Relaxed structures from a DFT study of interstitial Na at the coherent twin boundary on (111) in ZnTe (F-43m)

They can include metastable forms and reference structures, such as a clean host or a free molecule. Learned potentials proposed many of the starting structures, and made any amorphous part.

A guest at one site (NaTe120Zn120, charge +1), relaxed in r2SCAN:
241
Lattice="12.9704 -7.4884 0 0 14.9769 0 0 0 35.3345" pbc="T T T"
Te 6.475 -3.737 2.606
Te 10.811 -3.743 2.616
Te 0 0.001 2.612
Te 4.323 -0.001 2.616
Te 8.647 0.001 2.618
Te 2.16 3.746 2.616
Te 10.808 3.747 2.616
Te 6.496 3.752 2.606
Te 0 7.478 2.606
Te 4.324 7.49 2.618
Te 8.648 7.488 2.616
Te 2.163 11.236 2.616
Zn 8.639 -4.986 3.453
Zn 2.158 -1.244 3.479
Zn 6.488 -1.245 3.492
Zn 10.807 -1.246 3.492
Zn 0.001 2.493 3.479
Zn 4.333 2.503 3.453
Zn 8.648 2.495 3.492
Zn 2.165 6.242 3.492
Zn 6.484 6.243 3.492
Zn 10.813 6.244 3.479
Zn 0.001 9.976 3.453
Zn 4.323 9.984 3.492
Te 8.574 -4.948 6.114
Te 10.806 -1.261 6.147
Te 6.475 -1.237 6.147
Te 4.398 2.54 6.114
Te 8.662 2.502 6.147
Te 2.165 6.227 6.147
Te 6.497 6.252 6.147
Te 0.001 9.901 6.114
Te 4.31 9.991 6.147
Te 2.162 -1.246 6.155
Te 0.001 2.497 6.155
Te 10.81 6.242 6.155
Zn 10.674 -6.161 6.992
Zn 8.634 -2.467 7.048
Zn 6.517 1.248 7.048
Zn 10.792 1.224 7.048
Zn 2.297 1.328 6.992
Zn 4.338 5.022 7.048
Zn 2.18 8.712 7.048
Zn 6.455 8.736 7.048
Zn 0.001 12.326 6.992
Zn 4.333 -2.5 7.056
Zn 0.001 5.004 7.056
Zn 8.639 4.989 7.056
Na 0.001 0.001 8.173
Te 10.75 -6.205 9.719
Te 4.329 -2.498 9.706
Te 8.641 -2.481 9.7
Te 6.501 1.248 9.7
Te 10.8 1.236 9.7
Te 2.222 1.284 9.719
Te 0 4.999 9.706
Te 4.331 5.008 9.7
Te 8.642 4.991 9.706
Te 2.171 8.725 9.7
Te 6.47 8.737 9.7
Te 0.001 12.413 9.719
Zn 8.563 -4.942 10.634
Zn 2.182 -1.258 10.612
Zn 10.806 -1.253 10.611
Zn 6.482 -1.241 10.611
Zn 0 2.52 10.612
Zn 4.408 2.546 10.634
Zn 8.654 2.498 10.611
Zn 2.165 6.235 10.611
Zn 6.489 6.247 10.611
Zn 10.79 6.23 10.612
Zn 0 9.888 10.634
Zn 4.317 9.986 10.611
Te 2.16 -1.246 13.24
Te 6.486 -1.247 13.243
Te 10.809 -1.247 13.243
Te 0 2.495 13.24
Te 8.647 2.496 13.243
Te 2.163 6.242 13.243
Te 6.485 6.241 13.243
Te 10.811 6.242 13.24
Te 4.324 9.984 13.243
Te 8.643 -4.989 13.255
Te 4.328 2.499 13.255
Te 0 9.98 13.255
Zn 6.479 -3.74 14.14
Zn 10.81 -3.739 14.132
Zn 0 0.001 14.134
Zn 4.327 -0.003 14.132
Zn 8.647 0.001 14.135
Zn 2.161 3.749 14.132
Zn 6.492 3.748 14.14
Zn 10.804 3.744 14.132
Zn 0 7.482 14.14
Zn 4.324 7.489 14.135
Zn 8.644 7.485 14.132
Zn 2.167 11.232 14.132
Te 6.484 -3.744 16.775
Te 10.81 -3.745 16.769
Te 0 0 16.769
Te 4.323 -0.001 16.769
Te 8.647 0 16.771
Te 2.161 3.743 16.769
Te 6.486 3.745 16.775
Te 10.809 3.745 16.769
Te 0 7.487 16.775
Te 4.324 7.488 16.771
Te 8.648 7.488 16.769
Te 2.162 11.234 16.769
Zn 10.809 -6.241 17.657
Zn 4.322 -2.496 17.659
Zn 8.648 -2.496 17.657
Zn 2.162 1.248 17.657
Zn 6.485 1.247 17.657
Zn 10.808 1.249 17.657
Zn 0 4.991 17.659
Zn 4.323 4.992 17.657
Zn 8.648 4.993 17.659
Zn 2.162 8.737 17.657
Zn 6.486 8.735 17.657
Zn 0 12.48 17.657
Te 10.809 -6.241 20.296
Te 4.323 -2.497 20.298
Te 8.648 -2.497 20.297
Te 2.161 1.247 20.296
Te 6.485 1.247 20.297
Te 10.808 1.248 20.297
Te 0 4.991 20.298
Te 4.323 4.991 20.297
Te 8.647 4.992 20.298
Te 2.162 8.736 20.297
Te 6.486 8.735 20.297
Te 0 12.48 20.296
Zn 8.647 -4.993 21.18
Zn 2.161 -1.249 21.18
Zn 6.485 -1.249 21.18
Zn 10.809 -1.248 21.18
Zn 0 2.495 21.18
Zn 4.323 2.495 21.18
Zn 8.646 2.495 21.18
Zn 2.162 6.24 21.18
Zn 6.485 6.239 21.18
Zn 10.809 6.24 21.18
Zn 0 9.984 21.18
Zn 4.324 9.984 21.18
Te 6.485 -1.249 23.822
Te 10.808 -1.249 23.822
Te 0 2.495 23.823
Te 4.323 2.495 23.822
Te 8.646 2.495 23.822
Te 2.161 6.239 23.822
Te 6.485 6.239 23.822
Te 10.808 6.239 23.823
Te 0 9.984 23.822
Te 4.323 9.983 23.822
Te 8.647 9.983 23.822
Te 2.161 13.728 23.823
Zn 10.808 -3.745 24.708
Zn 4.323 -0.001 24.708
Zn 8.646 -0.001 24.708
Zn 2.161 3.743 24.708
Zn 6.484 3.743 24.708
Zn 10.808 3.743 24.708
Zn -0.001 7.487 24.708
Zn 4.323 7.487 24.708
Zn 8.646 7.487 24.708
Zn 2.161 11.231 24.708
Zn 6.485 11.231 24.708
Zn -0.001 14.976 24.707
Te 6.485 -3.745 27.364
Te 10.808 -3.745 27.364
Te 0 -0.001 27.363
Te 4.323 -0.001 27.364
Te 8.647 -0.001 27.364
Te 2.162 3.744 27.364
Te 6.485 3.743 27.364
Te 10.808 3.743 27.364
Te 0 7.488 27.364
Te 4.323 7.488 27.364
Te 8.646 7.488 27.364
Te 2.162 11.232 27.364
Zn 8.647 -4.993 28.245
Zn 2.161 -1.249 28.244
Zn 6.485 -1.249 28.245
Zn 10.808 -1.249 28.245
Zn 0 2.495 28.244
Zn 4.323 2.495 28.245
Zn 8.647 2.495 28.245
Zn 2.162 6.24 28.245
Zn 6.485 6.24 28.245
Zn 10.809 6.24 28.244
Zn 0 9.984 28.245
Zn 4.323 9.983 28.245
Te 8.646 -4.992 30.894
Te 2.161 -1.248 30.892
Te 6.486 -1.248 30.894
Te 10.808 -1.248 30.894
Te 0 2.495 30.892
Te 4.324 2.496 30.894
Te 8.646 2.495 30.894
Te 2.162 6.241 30.894
Te 6.484 6.24 30.894
Te 10.809 6.241 30.892
Te 0 9.984 30.894
Te 4.324 9.984 30.894
Zn 10.808 -6.24 31.766
Zn 4.323 -2.496 31.763
Zn 8.648 -2.496 31.768
Zn 2.162 1.248 31.766
Zn 6.485 1.247 31.768
Zn 10.808 1.248 31.768
Zn 0 4.991 31.763
Zn 4.323 4.992 31.768
Zn 8.648 4.993 31.763
Zn 2.162 8.737 31.768
Zn 6.485 8.736 31.768
Zn 0 12.48 31.766
Te 10.808 -6.239 34.42
Te 4.321 -2.494 34.416
Te 8.648 -2.495 34.422
Te 2.162 1.249 34.42
Te 6.485 1.248 34.422
Te 10.808 1.249 34.422
Te 0 4.99 34.416
Te 4.323 4.993 34.422
Te 8.649 4.994 34.416
Te 2.162 8.738 34.422
Te 6.486 8.736 34.422
Te 0 12.481 34.42
Zn 6.482 -3.742 35.285
Zn 10.81 -3.744 35.292
Zn 0 0.001 35.284
Zn 4.323 -0.001 35.292
Zn 8.647 0.001 35.295
Zn 2.16 3.745 35.292
Zn 6.489 3.747 35.286
Zn 10.808 3.746 35.292
Zn 0 7.485 35.285
Zn 4.324 7.489 35.295
Zn 8.648 7.488 35.292
Zn 2.163 11.235 35.292

A guest at one site (NaTe120Zn120, charge +1), relaxed in r2SCAN:
241
Lattice="12.9704 -7.4884 0 0 14.9769 0 0 0 35.3345" pbc="T T T"
Te 6.486 -3.743 2.617
Te 10.809 -3.744 2.618
Te 0 0 2.618
Te 4.324 0 2.618
Te 8.647 0 2.617
Te 2.162 3.745 2.618
Te 6.486 3.745 2.618
Te 10.808 3.745 2.617
Te 0.001 7.489 2.617
Te 4.323 7.489 2.617
Te 8.647 7.488 2.617
Te 2.162 11.233 2.618
Zn 8.647 -4.993 3.489
Zn 2.162 -1.248 3.489
Zn 6.486 -1.248 3.491
Zn 10.81 -1.247 3.489
Zn 0 2.497 3.489
Zn 4.324 2.497 3.489
Zn 8.647 2.495 3.489
Zn 2.162 6.241 3.491
Zn 6.485 6.241 3.489
Zn 10.809 6.241 3.491
Zn -0.001 9.985 3.489
Zn 4.325 9.985 3.489
Te 2.162 -1.249 6.143
Te 6.487 -1.249 6.145
Te 10.811 -1.246 6.142
Te -0.001 2.497 6.143
Te 4.324 2.497 6.143
Te 8.648 2.494 6.142
Te 12.969 2.497 6.142
Te 2.162 6.243 6.145
Te 6.484 6.242 6.142
Te 10.807 6.24 6.145
Te 4.326 9.986 6.142
Te 8.647 9.983 6.142
Zn 10.808 -6.24 7.017
Zn 4.324 -2.496 7.017
Zn 8.652 -2.498 7.014
Zn 2.162 1.248 7.011
Zn 6.486 1.248 7.017
Zn 10.809 1.248 7.022
Zn 0 4.993 7.017
Zn 4.324 4.993 7.017
Zn 8.643 4.99 7.014
Zn 2.162 8.742 7.014
Zn 6.485 8.737 7.022
Zn 0 12.481 7.017
Te 10.806 -6.24 9.686
Te 8.658 -2.502 9.679
Te 12.969 -2.494 9.686
Te 2.162 1.248 9.682
Te 6.488 1.249 9.686
Te 10.809 1.248 9.689
Te 4.325 4.994 9.686
Te 8.636 4.986 9.679
Te 2.162 8.749 9.679
Te 6.485 8.737 9.689
Te -0.001 12.479 9.686
Te 4.324 12.479 9.686
Zn 6.494 -1.253 10.531
Zn 2.162 -1.247 10.543
Zn 0.001 2.496 10.543
Zn 4.323 2.496 10.543
Zn 10.8 6.235 10.531
Zn 2.162 6.251 10.531
Zn 10.808 -1.245 10.57
Zn 8.65 2.495 10.57
Zn 12.968 2.494 10.57
Zn 6.485 6.244 10.57
Zn 4.326 9.983 10.57
Zn 8.644 9.983 10.57
Te 12.955 -4.983 13.214
Te 6.568 -1.296 13.191
Te 10.82 -1.249 13.224
Te 4.339 2.505 13.214
Te 8.64 2.487 13.224
Te 12.966 2.507 13.224
Te 6.474 6.239 13.224
Te 10.726 6.193 13.191
Te 2.162 6.336 13.191
Te 4.328 9.996 13.224
Te 8.654 9.976 13.224
Te 2.162 13.711 13.214
Zn 10.788 -3.732 14.13
Zn 4.471 -0.085 14.055
Zn 8.68 0.007 14.128
Zn 12.948 0.025 14.128
Zn 10.798 3.712 14.128
Zn 6.506 3.756 14.13
Zn 2.162 3.915 14.055
Zn 12.823 7.403 14.055
Zn 4.346 7.514 14.128
Zn 8.614 7.496 14.128
Zn 2.162 11.209 14.13
Zn 6.495 11.201 14.128
Na 2.162 1.248 15.003
Te 6.488 -3.746 16.768
Te 10.802 -3.74 16.768
Te 4.342 -0.011 16.778
Te 8.65 -0.001 16.768
Te 6.492 3.748 16.768
Te 10.806 3.742 16.768
Te 2.162 3.766 16.778
Te -0.001 7.492 16.768
Te 4.324 7.492 16.768
Te 8.644 7.488 16.768
Te 12.952 7.478 16.778
Te 2.162 11.225 16.768
Zn 10.784 -6.224 17.669
Zn 8.641 -2.492 17.667
Zn 12.944 -2.482 17.669
Zn 10.809 1.248 17.667
Zn 6.51 1.264 17.669
Zn 4.35 5.006 17.669
Zn 8.653 4.996 17.667
Zn 2.162 8.729 17.667
Zn 6.485 8.737 17.667
Zn 0.001 12.451 17.669
Zn 4.322 12.451 17.669
Zn 2.162 1.248 17.836
Te 4.327 -2.499 20.304
Te 8.647 -2.496 20.303
Te 6.489 1.247 20.304
Te 10.809 1.248 20.303
Te -0.001 4.996 20.304
Te 4.324 4.996 20.304
Te 8.647 4.993 20.303
Te 12.967 4.99 20.304
Te 2.162 8.737 20.303
Te 6.485 8.737 20.303
Te 10.805 8.736 20.304
Te 2.162 1.248 20.403
Zn 8.643 -4.99 21.195
Zn 12.938 -4.974 21.216
Zn 6.488 -1.25 21.196
Zn 10.805 -1.245 21.195
Zn 4.355 2.515 21.216
Zn 8.651 2.498 21.195
Zn 2.162 6.244 21.196
Zn 6.489 6.243 21.195
Zn 10.806 6.239 21.196
Zn -0.001 9.98 21.195
Zn 4.324 9.98 21.195
Zn 2.162 13.692 21.216
Te 8.646 -4.992 23.832
Te 12.965 -4.989 23.846
Te 6.486 -1.248 23.832
Te 10.808 -1.248 23.832
Te 4.329 2.5 23.846
Te 8.648 2.497 23.832
Te 2.162 6.241 23.832
Te 6.486 6.241 23.832
Te 10.808 6.24 23.832
Te 0 9.984 23.832
Te 4.323 9.984 23.832
Te 2.162 13.723 23.846
Zn 6.484 -3.745 24.724
Zn 10.802 -3.74 24.732
Zn 4.327 -0.002 24.728
Zn 8.647 0.001 24.724
Zn 2.162 3.748 24.728
Zn 6.492 3.748 24.732
Zn 10.809 3.743 24.724
Zn -0.001 7.488 24.724
Zn 4.325 7.488 24.724
Zn 8.646 7.49 24.724
Zn 12.967 7.487 24.728
Zn 2.162 11.225 24.732
Te 6.485 -3.744 27.373
Te 10.807 -3.743 27.378
Te 0 0 27.376
Te 4.324 0 27.376
Te 8.647 0.001 27.373
Te 2.162 3.745 27.376
Te 6.487 3.746 27.378
Te 10.809 3.745 27.373
Te 0 7.488 27.373
Te 4.324 7.488 27.373
Te 8.647 7.489 27.373
Te 2.162 11.231 27.378
Zn 8.645 -4.992 28.262
Zn 2.162 -1.249 28.262
Zn 6.486 -1.248 28.261
Zn 10.808 -1.246 28.262
Zn 0 2.497 28.262
Zn 4.324 2.497 28.262
Zn 8.649 2.496 28.262
Zn 2.162 6.242 28.261
Zn 6.486 6.242 28.262
Zn 10.808 6.24 28.261
Zn -0.001 9.984 28.262
Zn 4.325 9.984 28.262
Te 8.647 -4.992 30.902
Te 2.162 -1.248 30.902
Te 6.486 -1.248 30.902
Te 10.809 -1.247 30.902
Te 0 2.496 30.902
Te 4.324 2.496 30.902
Te 8.648 2.496 30.902
Te 2.162 6.241 30.902
Te 6.485 6.241 30.902
Te 10.809 6.24 30.902
Te 0 9.985 30.902
Te 4.324 9.985 30.902
Zn 10.809 -6.24 31.781
Zn 4.324 -2.496 31.781
Zn 8.647 -2.496 31.78
Zn 2.162 1.248 31.781
Zn 6.486 1.248 31.781
Zn 10.809 1.248 31.782
Zn 0 4.993 31.781
Zn 4.324 4.993 31.781
Zn 8.647 4.992 31.78
Zn 2.162 8.737 31.78
Zn 6.485 8.737 31.782
Zn 0 12.481 31.781
Te 10.809 -6.24 34.427
Te 4.324 -2.496 34.427
Te 8.647 -2.496 34.426
Te 2.162 1.248 34.428
Te 6.485 1.248 34.427
Te 10.809 1.248 34.428
Te 0 4.993 34.427
Te 4.324 4.993 34.427
Te 8.647 4.992 34.426
Te 2.162 8.737 34.426
Te 6.485 8.737 34.428
Te 0 12.481 34.427
Zn 6.486 -3.744 35.302
Zn 10.809 -3.744 35.302
Zn 0 0 35.303
Zn 4.324 0 35.303
Zn 8.647 0 35.302
Zn 2.162 3.745 35.303
Zn 6.485 3.745 35.302
Zn 10.809 3.745 35.302
Zn 0.001 7.489 35.302
Zn 4.323 7.489 35.302
Zn 8.647 7.488 35.302
Zn 2.162 11.233 35.302

A guest at one site (NaTe120Zn120, charge +1), relaxed in r2SCAN:
241
Lattice="12.9704 -7.4884 0 0 14.9769 0 0 0 35.3345" pbc="T T T"
Te 10.726 -3.695 2.583
Te 4.339 -0.008 2.606
Te 8.639 0.01 2.617
Te 12.966 -0.01 2.617
Te 10.821 3.747 2.617
Te 2.162 3.763 2.606
Te 6.568 3.793 2.583
Te 4.328 7.478 2.617
Te 8.655 7.499 2.617
Te 12.956 7.481 2.606
Te 2.162 11.138 2.583
Te 6.473 11.236 2.617
Zn 12.823 -4.906 3.447
Zn 4.471 2.582 3.447
Zn 2.162 13.559 3.447
Zn 6.505 -1.259 3.524
Zn 10.798 -1.215 3.521
Zn 8.68 2.49 3.521
Zn 12.948 2.472 3.521
Zn 10.789 6.23 3.524
Zn 2.162 6.264 3.524
Zn 6.496 6.274 3.521
Zn 4.346 9.96 3.521
Zn 8.614 9.979 3.521
Na 2.162 1.249 4.398
Te 8.643 -4.99 6.16
Te 12.952 -4.98 6.17
Te 6.491 -1.25 6.162
Te 10.805 -1.245 6.16
Te 4.343 2.508 6.17
Te 8.651 2.499 6.16
Te 2.162 6.247 6.162
Te 6.489 6.244 6.16
Te 10.804 6.238 6.162
Te 0 9.981 6.16
Te 4.324 9.981 6.16
Te 2.162 13.708 6.17
Zn 4.349 -2.51 7.066
Zn 8.652 -2.498 7.065
Zn 6.511 1.235 7.066
Zn 10.809 1.249 7.064
Zn 0 5.022 7.066
Zn 4.324 5.022 7.066
Zn 8.642 4.991 7.065
Zn 12.946 4.978 7.066
Zn 2.162 8.743 7.065
Zn 6.486 8.737 7.064
Zn 10.784 8.724 7.066
Zn 2.162 1.249 7.233
Te 4.327 -2.498 9.71
Te 8.647 -2.495 9.71
Te 6.489 1.248 9.71
Te 10.809 1.249 9.71
Te -0.001 4.997 9.71
Te 4.325 4.997 9.71
Te 8.647 4.993 9.71
Te 12.967 4.99 9.71
Te 2.162 8.737 9.71
Te 6.485 8.737 9.71
Te 10.805 8.736 9.71
Te 2.162 1.249 9.807
Zn 8.643 -4.99 10.606
Zn 12.939 -4.973 10.625
Zn 6.488 -1.249 10.608
Zn 10.805 -1.245 10.606
Zn 4.355 2.515 10.625
Zn 8.651 2.499 10.606
Zn 2.162 6.244 10.608
Zn 6.489 6.244 10.606
Zn 10.806 6.24 10.608
Zn 0 9.98 10.606
Zn 4.324 9.98 10.606
Zn 2.162 13.693 10.625
Te 8.647 -4.991 13.242
Te 6.486 -1.248 13.242
Te 10.808 -1.247 13.242
Te 8.648 2.497 13.242
Te 2.162 6.242 13.242
Te 6.486 6.241 13.242
Te 10.808 6.241 13.242
Te 0 9.985 13.242
Te 4.324 9.985 13.242
Te 12.965 -4.989 13.255
Te 4.329 2.5 13.255
Te 2.162 13.723 13.255
Zn 6.485 -3.745 14.128
Zn 10.802 -3.74 14.136
Zn 4.327 -0.001 14.131
Zn 8.648 0.002 14.129
Zn 2.162 3.749 14.131
Zn 6.492 3.749 14.136
Zn 10.809 3.744 14.128
Zn -0.001 7.489 14.128
Zn 4.325 7.489 14.129
Zn 8.647 7.49 14.128
Zn 12.967 7.487 14.131
Zn 2.162 11.225 14.136
Te 6.485 -3.744 16.768
Te 10.807 -3.743 16.773
Te 0 0 16.77
Te 4.324 0 16.77
Te 8.647 0.001 16.768
Te 2.162 3.745 16.77
Te 6.487 3.746 16.773
Te 10.809 3.745 16.768
Te 0 7.489 16.768
Te 4.324 7.489 16.768
Te 8.647 7.489 16.768
Te 2.162 11.231 16.773
Zn 10.808 -6.24 17.652
Zn 4.324 -2.496 17.652
Zn 8.645 -2.494 17.653
Zn 2.162 1.249 17.652
Zn 6.486 1.249 17.652
Zn 10.809 1.249 17.651
Zn 0 4.994 17.652
Zn 4.324 4.994 17.652
Zn 8.649 4.994 17.653
Zn 2.162 8.735 17.653
Zn 6.485 8.737 17.651
Zn 0 12.48 17.652
Te 10.809 -6.24 20.295
Te 4.324 -2.496 20.295
Te 8.646 -2.495 20.295
Te 2.162 1.249 20.295
Te 6.486 1.248 20.295
Te 10.809 1.249 20.294
Te 0 4.993 20.295
Te 4.324 4.993 20.295
Te 8.648 4.993 20.295
Te 2.162 8.736 20.295
Te 6.485 8.737 20.294
Te 0 12.481 20.295
Zn 8.647 -4.992 21.173
Zn 2.162 -1.248 21.173
Zn 6.485 -1.247 21.175
Zn 10.809 -1.247 21.173
Zn 0 2.497 21.173
Zn 4.324 2.497 21.173
Zn 8.647 2.497 21.173
Zn 2.162 6.24 21.175
Zn 6.486 6.241 21.173
Zn 10.809 6.241 21.175
Zn 0 9.985 21.173
Zn 4.324 9.985 21.173
Te 8.647 -4.992 23.819
Te 2.162 -1.248 23.819
Te 6.485 -1.248 23.82
Te 10.809 -1.248 23.819
Te 0 2.497 23.819
Te 4.324 2.497 23.819
Te 8.647 2.497 23.819
Te 2.162 6.241 23.82
Te 6.485 6.241 23.819
Te 10.809 6.241 23.82
Te 0 9.985 23.819
Te 4.324 9.985 23.819
Zn 6.485 -3.744 24.7
Zn 10.808 -3.744 24.701
Zn 0.001 0.001 24.699
Zn 4.323 0.001 24.699
Zn 8.647 0.001 24.7
Zn 2.162 3.744 24.699
Zn 6.486 3.745 24.701
Zn 10.809 3.744 24.7
Zn 0 7.489 24.7
Zn 4.324 7.489 24.7
Zn 8.647 7.489 24.7
Zn 2.162 11.233 24.701
Te 6.485 -3.744 27.36
Te 10.808 -3.743 27.361
Te 0.001 0.001 27.359
Te 4.323 0.001 27.359
Te 8.647 0.001 27.36
Te 2.162 3.744 27.359
Te 6.486 3.745 27.361
Te 10.809 3.745 27.36
Te 0 7.489 27.36
Te 4.324 7.489 27.36
Te 8.647 7.489 27.36
Te 2.162 11.233 27.361
Zn 8.647 -4.992 28.238
Zn 2.162 -1.248 28.236
Zn 6.485 -1.247 28.233
Zn 10.809 -1.247 28.238
Zn 0 2.497 28.236
Zn 4.324 2.497 28.236
Zn 8.648 2.497 28.238
Zn 2.162 6.24 28.233
Zn 6.486 6.242 28.238
Zn 10.81 6.242 28.233
Zn 0 9.985 28.238
Zn 4.324 9.985 28.238
Te 8.646 -4.991 30.89
Te 2.162 -1.248 30.888
Te 6.483 -1.246 30.884
Te 10.808 -1.246 30.89
Te -0.001 2.498 30.888
Te 4.325 2.498 30.888
Te 8.648 2.497 30.89
Te 2.162 6.238 30.884
Te 6.486 6.242 30.89
Te 10.811 6.243 30.884
Te 0 9.984 30.89
Te 4.324 9.984 30.89
Zn 2.162 1.249 31.749
Zn 10.808 -6.24 31.756
Zn 4.324 -2.496 31.756
Zn 8.643 -2.493 31.753
Zn 6.486 1.249 31.756
Zn 10.809 1.249 31.763
Zn 0 4.994 31.756
Zn 4.324 4.994 31.756
Zn 8.651 4.995 31.753
Zn 2.162 8.733 31.753
Zn 6.485 8.737 31.763
Zn 0 12.481 31.756
Te 10.806 -6.24 34.415
Te 4.325 -2.497 34.415
Te 8.636 -2.489 34.409
Te 2.162 1.249 34.41
Te 6.488 1.248 34.415
Te 10.809 1.249 34.42
Te -0.001 4.996 34.415
Te 4.325 4.996 34.415
Te 8.658 5 34.409
Te 12.969 4.991 34.415
Te 2.162 8.725 34.409
Te 6.485 8.737 34.42
Zn 10.8 -3.738 35.255
Zn 0.001 0.001 35.267
Zn 4.323 0.001 35.267
Zn 8.65 0.002 35.296
Zn 12.968 0.003 35.296
Zn 2.162 3.744 35.267
Zn 10.809 3.742 35.296
Zn 6.495 3.75 35.255
Zn 4.326 7.491 35.296
Zn 8.644 7.491 35.296
Zn 2.162 11.223 35.255
Zn 6.486 11.231 35.296
